Relaxed surfaces of AlAs (Pbam)

Miller indices refer to the conventional cell with roughly a = 13.9 Å, b = 6.7 Å, c = 4.0 Å. A slab's termination, or an adsorbate's site, needn't be the most stable one. Unless it was free, the lattice is the bulk crystal's, which may come from another functional.

A (100) slab (8 Al and 8 As atoms), relaxed in r2SCAN:
16
Lattice="4.0246 0 0 0 6.661 0 0 0 25.4268" pbc="T T F"
As 0 1.86 6.733
Al 0 4.091 7.477
Al 2.012 1.229 7.998
As 2.012 5.337 8.06
As 2.012 1.992 10.37
Al 2.012 4.458 10.411
Al 0 1.134 11.465
As 0 5.312 11.497
As 0 1.349 13.93
Al 0 5.527 13.961
Al 2.012 2.203 15.016
As 2.012 4.669 15.057
As 2.012 1.324 17.367
Al 2.012 5.432 17.429
Al 0 2.57 17.95
As 0 4.801 18.694

A (100) slab (8 Al and 8 As atoms), relaxed in r2SCAN:
16
Lattice="4.0246 0 0 0 6.661 0 0 0 25.5579" pbc="T T F"
As 2.012 1.895 6.785
Al 2.012 4.079 7.63
Al 0 1.225 8.007
As 0 5.342 8.073
As 0 1.443 10.499
Al 0 5.644 10.555
Al 2.012 2.256 11.618
As 2.012 4.732 11.625
As 2.012 1.402 13.933
Al 2.012 5.586 13.94
Al 0 2.313 15.003
As 0 4.773 15.059
As 0 2.011 17.485
Al 0 4.555 17.551
Al 2.012 0.748 17.928
As 2.012 5.225 18.773

A (601) slab (48 Al and 48 As atoms), relaxed in r2SCAN:
96
Lattice="6.661 0 0 0 27.8736 0 0 0 24.1206" pbc="T T F"
As 1.321 10.907 6.841
As 4.737 13.478 6.832
As 2.009 24.844 6.841
As 5.254 27.415 6.832
As 1.377 3.97 6.866
As 4.715 6.474 6.862
As 1.954 17.907 6.866
As 5.276 20.411 6.862
Al 2.474 12.916 7.398
Al 0.857 26.853 7.398
Al 5.778 4.442 7.548
Al 2.456 6.003 7.536
Al 4.214 18.379 7.548
Al 0.875 19.939 7.536
Al 5.78 11.474 7.598
Al 4.211 25.411 7.598
Al 5.503 7.507 8.948
Al 2.183 9.875 8.889
Al 4.489 21.443 8.948
Al 1.147 23.812 8.889
Al 5.549 0.6 9.042
Al 2.161 2.957 8.952
As 1.327 7.561 9.033
As 4.678 9.826 8.989
Al 4.442 14.537 9.042
Al 1.17 16.894 8.952
As 2.003 21.498 9.033
As 5.314 23.763 8.989
As 1.385 0.62 9.119
As 4.653 2.902 9.06
As 1.946 14.557 9.119
As 5.338 16.839 9.06
As 1.331 4.047 11.025
Al 2.194 6.352 11.013
As 4.684 6.365 10.979
As 5.31 13.349 11.03
As 2 17.984 11.025
Al 1.136 20.289 11.013
As 5.308 20.302 10.979
As 4.682 27.286 11.03
Al 5.518 4.059 11.081
Al 4.426 11.049 11.14
As 1.953 11.059 11.072
Al 1.116 13.365 11.093
Al 4.473 17.996 11.081
As 1.378 24.996 11.072
Al 5.566 24.986 11.14
Al 2.214 27.302 11.093
Al 5.545 0.562 13.027
Al 2.235 2.878 12.981
As 4.708 2.868 13.048
Al 1.143 9.868 13.04
Al 4.447 14.499 13.027
Al 1.095 16.815 12.981
As 5.283 16.805 13.048
Al 2.188 23.805 13.04
As 1.351 0.578 13.091
As 1.977 7.562 13.142
Al 4.467 7.575 13.108
As 5.33 9.88 13.096
As 1.979 14.515 13.091
As 1.353 21.499 13.142
Al 5.525 21.511 13.108
As 4.661 23.817 13.096
As 5.276 13.307 15.001
As 4.715 27.244 15.001
As 1.983 4.101 15.131
As 5.334 6.366 15.088
As 2.008 11.025 15.061
Al 1.112 13.327 15.078
As 1.347 18.038 15.131
As 4.658 20.303 15.088
As 1.323 24.962 15.061
Al 2.219 27.264 15.078
Al 4.478 4.052 15.231
Al 1.158 6.421 15.173
Al 4.5 10.97 15.169
Al 5.514 17.989 15.231
Al 2.172 20.357 15.173
Al 5.491 24.907 15.169
Al 0.881 2.453 16.523
Al 2.45 16.39 16.523
Al 4.205 7.925 16.584
Al 0.883 9.485 16.572
Al 5.786 21.861 16.584
Al 2.447 23.422 16.572
Al 4.187 1.011 16.723
Al 5.804 14.948 16.723
As 1.924 0.449 17.288
As 5.34 3.02 17.279
As 1.946 7.453 17.259
As 5.284 9.957 17.255
As 1.407 14.386 17.288
As 4.652 16.957 17.279
As 1.385 21.39 17.259
As 4.707 23.893 17.255

A (001) slab (24 Al and 24 As atoms), relaxed in r2SCAN with the first 16 atoms held:
48
Lattice="6.661 0 0 0 13.9224 0 0 0 23.9815" pbc="T T F"
Al 2.205 2.316 10.985
As 4.671 2.338 10.985
As 1.34 4.623 10.985
Al 5.535 4.645 10.985
Al 1.126 9.277 10.985
As 5.321 9.3 10.985
As 1.99 11.584 10.985
Al 4.456 11.607 10.985
As 1.369 1.208 12.997
Al 5.551 1.246 12.997
Al 2.221 5.715 12.997
As 4.7 5.753 12.997
As 1.961 8.169 12.997
Al 4.44 8.208 12.997
Al 1.11 12.676 12.997
As 5.292 12.715 12.997
As 4.706 2.21 6.773
As 1.376 4.751 6.773
As 5.285 9.171 6.773
As 1.955 11.712 6.773
Al 2.452 2.711 7.428
Al 5.783 4.25 7.428
Al 0.878 9.672 7.428
Al 4.209 11.211 7.428
Al 5.473 1.271 8.905
Al 2.143 5.69 8.905
Al 4.518 8.232 8.905
Al 1.188 12.651 8.905
As 1.318 1.212 8.965
As 4.649 5.749 8.965
As 2.012 8.173 8.965
As 5.343 12.71 8.965
As 4.62 2.395 14.987
As 1.289 4.566 14.987
As 5.372 9.356 14.987
As 2.041 11.527 14.987
Al 2.146 2.234 15.09
Al 5.477 4.727 15.09
Al 1.184 9.196 15.09
Al 4.515 11.688 15.09
Al 5.747 1.008 16.597
Al 2.417 5.953 16.597
Al 4.244 7.969 16.597
Al 0.914 12.914 16.597
As 1.407 1.271 17.199
As 4.737 5.691 17.199
As 1.924 8.232 17.199
As 5.254 12.652 17.199

A (010) slab (16 Al and 16 As atoms), relaxed in r2SCAN:
32
Lattice="4.0246 0 0 0 13.9224 0 0 0 25.0223" pbc="T T F"
As 2.012 11.655 7.1
As 0 8.283 7.167
As 0 1.111 7.706
As 2.012 4.755 7.753
Al 0 6.126 8.012
Al 2.012 9.397 8.011
Al 2.012 2.365 8.074
Al 0 12.441 8.165
Al 0 1.153 10.23
Al 2.012 4.703 10.26
As 2.012 9.335 10.581
As 0 12.705 10.694
As 2.012 2.353 11.026
As 0 5.823 11.067
Al 0 8.283 11.428
Al 2.012 11.606 11.471
Al 2.012 2.316 13.551
Al 0 5.64 13.594
As 0 8.1 13.955
As 2.012 11.569 13.996
As 0 1.217 14.328
As 2.012 4.588 14.441
Al 2.012 9.22 14.762
Al 0 12.77 14.792
Al 0 1.481 16.858
Al 2.012 11.558 16.948
Al 2.012 4.525 17.011
Al 0 7.796 17.01
As 2.012 9.168 17.27
As 0 12.812 17.316
As 2.012 2.267 17.922
As 0 5.639 17.855
